Relaxed structures from a DFT study of an N vacancy near the interface of SiO2 on Si3N4

They can include metastable forms and reference structures, such as a clean host or a free molecule. Learned potentials proposed many of the starting structures, and made any amorphous part.

A periodic cell (H22N161O150Si194, charge +3), relaxed in HSE06:
527
Lattice="11.3 11.3 0 -11.3 11.3 0 0.0291 0.0511 25.4063" pbc="T T T"
O 8.421 8.817 0.031
O 6.328 10.14 0.131
O -4.992 10.201 0.138
Si -4.449 8.672 0.221
N 1.784 6.501 0.278
Si 6.872 8.615 0.289
Si 3.24 9.743 0.259
Si -8.099 9.775 0.304
O -0.846 10.631 0.341
O 10.478 10.59 0.324
N 1.806 17.802 0.348
O -2.217 5.861 0.361
N -0.572 7.92 0.415
O -2.29 17.206 0.374
N -0.573 19.178 0.454
Si -1.66 2.235 0.737
Si -1.679 13.598 0.717
O 4.974 5.927 0.841
N -7.109 8.427 0.798
N 1.678 9.34 0.801
O 4.978 17.28 0.758
N 4.188 8.383 0.857
N 1.669 20.6 0.891
N 3.787 11.168 1.029
Si 1.146 13.349 1.047
O -0.226 14.274 0.99
Si 6.101 16.157 1.018
Si 1.231 2.017 1.139
N -7.542 11.198 1.093
Si -5.149 16.135 1.113
N -3.015 3.075 1.216
Si 5.513 10.934 1.232
O -0.255 3.086 1.28
Si -5.801 10.962 1.275
N -3.02 14.434 1.315
Si 3.469 15.163 1.278
Si 3.507 3.892 1.357
Si -1.294 6.699 1.391
Si -1.291 17.921 1.419
N 6.261 12.375 1.547
N -5.044 12.382 1.643
O 2.567 13.862 1.625
O -8.682 13.857 1.678
N 5.09 14.862 1.664
N -4.689 8.002 1.81
N 9.273 12.184 1.847
N -6.2 14.862 1.762
Si 1.571 6.171 1.88
N 6.614 7.985 1.9
Si 10.621 11.1 1.872
Si -0.687 11.171 1.89
N -2.034 12.222 1.872
Si 7.754 12.896 2.044
N -0.09 16.815 2.003
Si 1.525 17.445 1.959
N -0.063 5.619 2.063
Si -3.532 12.934 2.1
N 0.656 0.895 2.236
N 0.708 12.185 2.202
N -4.174 5.308 2.348
N 2.715 16.273 2.315
N 2.68 4.988 2.382
Si -6.274 8.466 2.361
Si 5.034 8.479 2.432
Si 1.332 9.311 2.497
N -4.184 16.618 2.475
Si 5.501 13.502 2.636
Si 1.312 20.504 2.583
Si -3.302 3.909 2.712
Si -0.346 4.089 2.694
Si -5.781 13.498 2.749
N -2.146 7.212 2.845
N -0.293 9.805 2.843
N -6.1 10.108 2.793
N 5.224 10.133 2.766
Si 3.758 11.07 2.815
Si -3.259 15.222 2.837
Si -3.904 6.94 2.892
N 1.551 7.616 2.881
H -0.987 9.066 2.861
Si -7.544 11.068 2.89
N -2.142 18.421 2.921
N -0.317 21.078 2.871
Si -3.904 18.25 3.024
H -1.02 20.351 2.957
N 1.479 18.855 3.087
N -4.229 13.878 3.442
N 7.061 13.872 3.365
Si -0.293 15.878 3.433
N -1.776 3.833 3.536
N -8.92 10.223 3.513
N 2.437 10.201 3.507
N 4.285 12.628 3.528
H 3.463 18.445 3.467
N 0.869 3.4 3.677
H 3.657 7.057 3.694
N -6.938 7.55 3.667
N -7.024 12.64 3.655
N 0.913 14.692 3.728
N -1.778 15.112 3.732
Si 0.768 12.956 3.829
Si 2.396 15.543 3.82
Si 0.7 1.663 3.89
Si 2.288 4.35 3.918
N 4.437 7.672 3.863
H -1.634 1.673 4.005
H -1.526 13.044 4.071
Si 1.262 6.981 4.394
N -0.857 1.274 4.503
Si -1.609 6.977 4.507
N -4.542 7.232 4.498
N -0.758 12.518 4.459
Si -1.616 17.97 4.527
N -0.114 17.248 4.627
N 6.862 7.415 4.699
N 2.429 16.966 4.709
Si 1.341 18.199 4.724
N 2.386 5.857 4.791
N 2.024 12.408 4.923
N -2.668 5.645 5.006
H 5.671 10.879 5.028
N -9.352 12.455 4.95
Si 3.555 13.175 5.029
N 3.44 14.827 4.974
N 3.31 3.63 5.083
N -0.11 6.728 5.1
Si -6.104 7.181 5.111
Si -9.393 10.711 5.109
Si -7.803 13.234 5.129
H 7.456 14.079 5.087
N -2.856 16.809 5.084
Si 2.069 10.677 5.18
H -3.853 13.745 5.2
Si -2.001 4.152 5.261
Si 5.29 7.394 5.343
Si -2.226 15.283 5.449
N -2.295 7.963 5.738
N 0.486 10.315 5.724
N 0.334 21.682 5.67
Si -3.543 6.813 5.824
Si 10.253 11.517 5.787
Si -0.944 11.554 5.791
N 8.161 14.28 5.82
Si 3.293 16.272 5.942
N -1.942 18.976 5.894
Si 3.293 5.132 6.007
N -3.203 13.986 5.958
N 4.851 16.943 6
Si -3.444 18.081 5.97
N 4.834 5.822 6.138
N 3.403 10.103 6.248
N 1.866 18.975 6.211
H -0.382 5.257 6.333
N -8.231 10.132 6.251
N 8.909 10.539 6.257
N -2.362 10.719 6.288
Si 4.971 11.125 6.287
H -5.746 10.675 6.403
H -0.399 16.259 6.351
N -0.912 4.401 6.54
N -6.228 8.252 6.516
N 4.413 12.768 6.483
N -1.085 15.574 6.645
N -7.129 12.844 6.675
Si -7.935 8.503 6.789
N 5.341 8.418 6.874
Si -2.089 9.112 6.893
Si -1.866 20.275 6.945
Si -7.015 11.133 6.958
N -0.597 0.803 7.31
N -4.286 6.521 7.331
N -0.502 12.096 7.313
N 2.295 5.224 7.419
Si 0.378 10.571 7.412
Si 7.686 14.319 7.398
N 2.294 16.439 7.353
Si 5.764 16.594 7.403
Si 0.394 21.913 7.372
Si -3.797 13.776 7.542
Si -5.482 16.536 7.465
N -4.191 17.713 7.46
Si 3.897 9.057 7.607
Si 7.837 10.651 7.641
N 6.185 11.141 7.559
N -5.228 14.816 7.61
N 6.104 14.809 7.641
Si 1.856 18.06 7.737
Si -4.966 8.132 7.819
N -3.64 9.203 7.765
Si -3.311 10.924 7.765
N 7.988 8.944 7.927
N -0.607 9.244 7.943
N -4.506 12.179 7.92
Si 4.721 13.671 7.972
N -0.454 20.567 7.977
Si -0.91 3.881 8.143
Si 6.61 7.984 8.055
N -9.667 11.499 8.141
Si -6.589 13.813 8.081
N 1.67 11.428 8.164
N 0.65 14.393 8.246
Si -0.986 15.045 8.229
N 0.626 3.102 8.295
N 3.196 18.96 8.31
Si 0.493 1.429 8.425
N -2.294 2.861 8.415
Si 0.58 12.734 8.423
N 3.303 7.617 8.496
N -2.335 13.987 8.495
Si 2.003 3.989 8.551
Si 2.062 6.492 8.551
Si 2.023 15.305 8.595
N -7.08 10.848 8.686
N 3.355 14.32 8.78
N 4.919 16.809 8.836
N 4.991 5.447 8.94
N 4.017 10.228 8.931
N -7.998 14.369 8.876
N 0.628 18.213 8.945
N 8.475 11.447 9.006
N 0.54 6.993 9.063
Si 5.407 11.196 9.122
N -2.409 11.167 9.198
Si -5.624 11.651 9.24
Si 0.308 19.861 9.324
N -5.654 8.119 9.439
Si 0.083 8.621 9.354
Si -8.699 10.953 9.429
Si 4.326 18.295 9.434
Si 2.493 10.834 9.512
N 5.017 12.797 9.462
Si 9.328 12.828 9.508
N -1.022 4.856 9.559
Si 4.522 6.924 9.596
N 5.849 7.992 9.63
Si -1.873 12.756 9.605
H -5.918 16.136 9.648
N -1.005 16.091 9.582
H 5.302 16.252 9.589
N -6.194 13.14 9.714
N -0.312 1.187 9.936
N 1.516 9.488 9.895
N 1.735 20.824 9.873
N 1.87 5.114 9.961
N -0.189 12.539 9.975
H -1.821 4.623 10.133
H -1.874 16.123 10.093
N 1.779 16.072 10.124
Si 0.31 16.983 10.197
Si 0.203 5.78 10.269
N -4.818 10.63 10.29
N 6.38 10.568 10.341
Si 3.603 13.481 10.32
Si -7.73 13.562 10.412
Si 7.866 11.33 10.625
N -8.934 12.301 10.632
Si -3.238 11.171 10.689
N 2.416 12.227 10.658
Si -5.4 9.11 10.832
N 8.401 12.998 10.929
N -0.352 19.939 10.896
N -0.519 8.623 10.963
Si 5.941 9.06 10.984
N -2.846 12.87 10.992
N 3.91 17.757 11.016
N 3.979 6.455 11.142
H -2.456 18.291 11.052
H -2.566 6.897 11.168
Si 2.999 16.263 11.306
Si 0.603 0.82 11.355
Si 3.012 5.027 11.353
Si 0.643 12.122 11.393
Si 1.078 9.141 11.511
Si 1.21 20.478 11.474
N 3.764 14.697 11.608
N -7.64 14.759 11.685
N -0.072 17.504 11.825
Si -1.279 18.789 11.778
N -0.163 6.182 11.905
Si -1.402 7.462 11.861
O -4.215 8.726 11.909
N -6.797 9.136 11.892
O 7.137 8.715 12.02
N 4.52 9.105 11.995
N 8.673 10.834 12.097
N -2.587 10.744 12.241
Si -7.497 7.6 12.307
N 0.964 10.631 12.285
N -10.355 10.654 12.253
Si 3.774 7.613 12.407
N 2.02 7.937 12.364
Si 9.077 12.517 12.424
N 2.08 19.274 12.384
Si -2.214 12.455 12.509
N -0.512 1.601 12.554
N -0.502 12.852 12.603
O 2.196 5.339 12.717
O 2.294 16.653 12.732
O 5.602 16.016 12.926
Si 1.217 17.857 12.918
Si 1.155 6.56 12.964
Si -3.854 9.919 13.006
Si 7.524 9.97 13.014
N -5.204 11.041 13.015
N 6.132 11.045 13.048
O -5.73 16.033 12.972
Si 4.546 14.789 13.218
Si -6.675 10.211 13.296
Si -6.786 14.811 13.27
N -1.666 19.418 13.324
N -1.692 8.108 13.404
Si 4.667 10.217 13.363
O -8.031 11.088 13.47
O 3.303 11.081 13.521
H -1.122 8.926 13.583
O 8.059 12.951 13.629
O -5.906 13.511 13.554
O 5.435 13.512 13.571
H -0.998 20.124 13.618
N -6.634 7.025 13.748
O -3.269 12.929 13.67
N 4.615 7.02 13.845
Si -9.589 10.725 13.776
Si 1.742 10.712 13.802
Si -5.293 5.927 13.929
O -3.853 6.732 13.923
Si -4.798 12.425 13.943
O -3.883 18.063 13.934
Si 6.543 12.44 13.958
Si -5.312 17.243 13.976
Si 0.105 1.863 14.119
Si 0.129 13.14 14.146
O 1.152 3.079 14.2
O 1.178 14.354 14.198
O 0.918 6.827 14.546
O 0.891 18.143 14.49
Si -2.877 19.23 14.529
O 3.569 3.704 14.602
Si -2.92 7.925 14.582
O 1.57 9.366 14.64
O 0.959 11.83 14.62
O -10.363 11.857 14.583
O 3.594 14.979 14.557
O 1.512 20.698 14.641
N -3.743 9.434 14.656
N 7.662 9.481 14.66
N -6.452 9.527 14.879
N 4.924 9.532 14.935
O -1.072 2.094 15.172
Si -6.769 7.9 15.236
O -1.05 13.394 15.19
Si 4.549 7.922 15.326
O 6.19 16.423 15.332
Si 2.217 3.274 15.424
Si 2.253 14.566 15.409
O -5.107 16.431 15.368
Si 1.55 19.301 15.445
Si 1.568 8.001 15.49
O -4.93 11.823 15.454
O 6.447 11.842 15.472
Si -5.033 10.187 15.632
Si 6.361 10.204 15.65
O 3.066 18.92 15.828
O 3.082 7.665 15.93
O -2.231 7.773 16.027
O -2.185 19.038 15.969
O -8.901 13.166 16.249
O 2.425 13.161 16.247
O -5.643 7.381 16.308
O 1.523 4.369 16.441
O 5.678 7.385 16.377
O 1.561 15.661 16.435
Si -4.968 5.945 16.718
Si -1.076 1.966 16.779
Si -1.055 13.273 16.796
O -0.759 17.101 16.827
Si -4.942 17.244 16.757
O -0.793 5.814 16.857
O 0.8 8.249 16.871
O 0.83 19.539 16.86
O -5.182 9.964 17.238
O 8.739 12.835 17.168
O -2.55 12.86 17.163
Si -1.977 18.07 17.246
O 0.076 0.959 17.269
Si -2.014 6.78 17.28
O 6.214 9.979 17.256
O 0.091 12.253 17.278
O -3.441 17.357 17.348
Si 0.203 4.656 17.385
O -3.479 6.062 17.352
Si -9.62 12.191 17.387
Si 1.696 12.188 17.382
Si 0.241 15.959 17.381
O -0.742 3.367 17.465
O -9.339 10.573 17.484
O 1.971 10.565 17.484
O -0.698 14.665 17.485
O -5.812 16.43 17.803
O 5.455 16.424 17.752
Si 1.218 9.246 18.097
Si 1.216 20.544 18.09
O -6.63 14.1 18.448
O 4.689 14.088 18.395
Si -3.327 13.084 18.549
Si -5.476 10.773 18.619
Si 5.848 10.773 18.629
Si 7.972 13.094 18.555
O -4.027 14.542 18.617
O 7.279 14.556 18.593
O -1.649 7.495 18.701
O -0.202 9.684 18.742
O -4.462 11.993 18.691
O 6.838 12.01 18.745
O -9.047 12.871 18.743
O 2.272 12.862 18.738
Si 5.802 15.21 18.745
O -1.632 18.797 18.666
O -0.211 20.98 18.729
O -6.926 11.467 18.786
O 4.389 11.458 18.759
Si -5.494 15.203 18.788
O 0.615 5.025 18.887
O 0.617 16.369 18.882
Si 3.834 12.935 19.144
O 2.103 8.373 19.165
Si -7.49 12.936 19.171
O 2.1 19.699 19.18
Si -1.323 20.133 19.55
Si -1.321 8.845 19.559
O -2.245 12.794 19.702
O 9.054 12.804 19.715
O -2.731 9.59 19.776
O 8.557 9.554 19.798
O -5.261 9.842 19.932
O 6.03 9.826 19.936
O 3.834 6.53 20.228
O -5.552 15.903 20.236
O 5.746 15.932 20.182
O 3.852 17.893 20.238
Si 0.726 4.956 20.488
Si 2.505 7.449 20.452
Si 0.742 16.273 20.485
Si 2.505 18.783 20.474
O -7.429 13.373 20.728
O 3.918 13.404 20.687
O 1.838 15.115 20.74
O 1.803 3.79 20.804
Si -3.925 9.86 20.848
O 1.303 6.428 20.895
Si 7.357 9.832 20.865
O 1.316 17.745 20.906
Si 4.833 5.595 21.118
O -0.691 8.767 21.067
Si 4.849 16.921 21.088
O -0.693 20.053 21.06
O -0.69 4.563 21.244
Si -2.33 12.306 21.238
Si 8.942 12.288 21.24
O -0.653 15.867 21.27
O -3.629 11.338 21.494
O 7.646 11.319 21.496
Si 3.138 14.549 21.514
Si 3.113 3.222 21.561
O -1.052 11.393 21.614
O 10.209 11.37 21.638
O 2.874 8.45 21.683
O 2.844 19.785 21.717
O 3.975 4.525 22.002
O -5.48 6.521 21.996
O 5.77 6.525 22.027
O -4.027 8.73 22.004
O 7.235 8.717 22.037
O -2.351 13.728 22.018
O 8.92 13.709 22.034
O 3.997 15.85 21.965
Si -0.449 9.991 22.129
Si -0.489 21.262 22.143
Si -1.306 3.57 22.401
O -10.219 10.291 22.395
O 1.134 10.289 22.356
Si -1.274 14.876 22.433
O 2.659 13.787 22.832
O -0.048 2.72 22.941
Si -4.483 7.43 22.866
Si 6.795 7.406 22.898
Si 2.202 9.217 22.918
O -8.662 13.766 22.903
Si -9.137 9.235 22.96
O -0.032 14.011 22.976
O -3.183 6.552 23.305
O -3.212 17.809 23.296
O -1.155 9.509 23.501
O -1.205 20.755 23.506
Si 1.343 3.006 23.654
O -1.986 4.34 23.663
O 1.432 4.668 23.723
O 1.278 8.163 23.748
Si 1.384 14.269 23.66
O -1.988 15.64 23.683
O 1.426 15.949 23.751
O 1.26 19.478 23.806
O 3.711 6.557 24.019
O 3.265 9.794 24.02
O 3.65 17.902 23.985
O -8.113 9.873 24.064
Si -2.948 5.397 24.416
N -5.203 7.835 24.373
N 6.123 7.774 24.444
Si -2.968 16.678 24.439
Si 2.55 5.53 24.536
Si 2.526 16.842 24.554
H -1.366 1.882 24.776
H -1.766 13.158 24.754
O 1.448 13.214 24.893
O 1.255 2.043 24.972
O -4.366 4.817 24.992
O -4.383 16.104 25.046
Si -6.617 7.225 25.103
Si -1.359 9.318 25.077
O 3.361 15.583 25.145
Si -1.351 20.551 25.09
O 3.3 4.267 25.221
Si 4.711 7.175 25.175
Si 1.073 8.041 25.332
O -2.865 8.892 25.356
Si 1.077 19.314 25.392
